Relaxed crystal structures

FeScO2(OH)2 (Fdd2), relaxed in r2SCAN+U:
{"group": "Fdd2", "cell": {"a": 10.092, "b": 8.961, "c": 6.234}, "sites": [["Fe", "8a", 0, 0, 0], ["Sc", "8a", 0, 0, 0.528], ["O", "16b", 0.1713, 0.1225, 0.0199], ["O", "16b", 0.1826, 0.1166, 0.5073], ["H", "16b", 0.243, 0.0264, 0.5086]]}

FeScO2(OH)2 (Cc), relaxed in r2SCAN+U:
{"group": "Cc", "cell": {"a": 6.216, "b": 10.158, "c": 5.484, "beta": 124.58}, "sites": [["Fe", "4a", 0.006, 0.862, 0.012], ["Sc", "4a", 0.5074, 0.8646, 0.0108], ["O", "4a", 0.1114, 0.0475, 0.2349], ["O", "4a", 0.8666, 0.7044, 0.7489], ["O", "4a", 0.6227, 0.0537, 0.2326], ["O", "4a", 0.3837, 0.6987, 0.7523], ["H", "4a", 0.0222, 0.1027, 0.0523], ["H", "4a", 0.5305, 0.111, 0.0532]]}

FeInO2(OH)2 (Cc), relaxed in r2SCAN:
{"group": "Cc", "cell": {"a": 6.332, "b": 10.299, "c": 5.524, "beta": 125.19}, "sites": [["Fe", "4a", 0.006, 0.86, 0.012], ["In", "4a", 0.4989, 0.868, 0.0003], ["O", "4a", 0.1047, 0.0478, 0.23], ["O", "4a", 0.8572, 0.7058, 0.7476], ["O", "4a", 0.6221, 0.0551, 0.2248], ["O", "4a", 0.3909, 0.6927, 0.7536], ["H", "4a", 0.018, 0.1019, 0.0448], ["H", "4a", 0.5276, 0.1128, 0.0477]]}

FeScO2(OH)2 (P21), relaxed in r2SCAN:
{"group": "P2_1", "cell": {"a": 5.063, "b": 4.531, "c": 6.198, "beta": 90}, "sites": [["Fe", "2a", 0.7185, 0.012, 0.8796], ["Sc", "2a", 0.7317, 0.0059, 0.3735], ["O", "2a", 0.0933, 0.2315, 0.883], ["O", "2a", 0.41, 0.7499, 0.8845], ["O", "2a", 0.1071, 0.2317, 0.3674], ["O", "2a", 0.4001, 0.7437, 0.367], ["H", "2a", 0.2051, 0.0524, 0.8908], ["H", "2a", 0.218, 0.0502, 0.3595]]}

FeScO2(OH)2 (Fdd2), relaxed in r2SCAN:
{"group": "Fdd2", "cell": {"a": 10.12, "b": 8.999, "c": 6.232}, "sites": [["Fe", "8a", 0, 0, 0], ["Sc", "8a", 0, 0, 0.467], ["O", "16b", 0.1765, 0.1177, 0.9877], ["O", "16b", 0.1768, 0.1219, 0.4714], ["H", "16b", 0.2344, 0.0267, 0.9857]]}
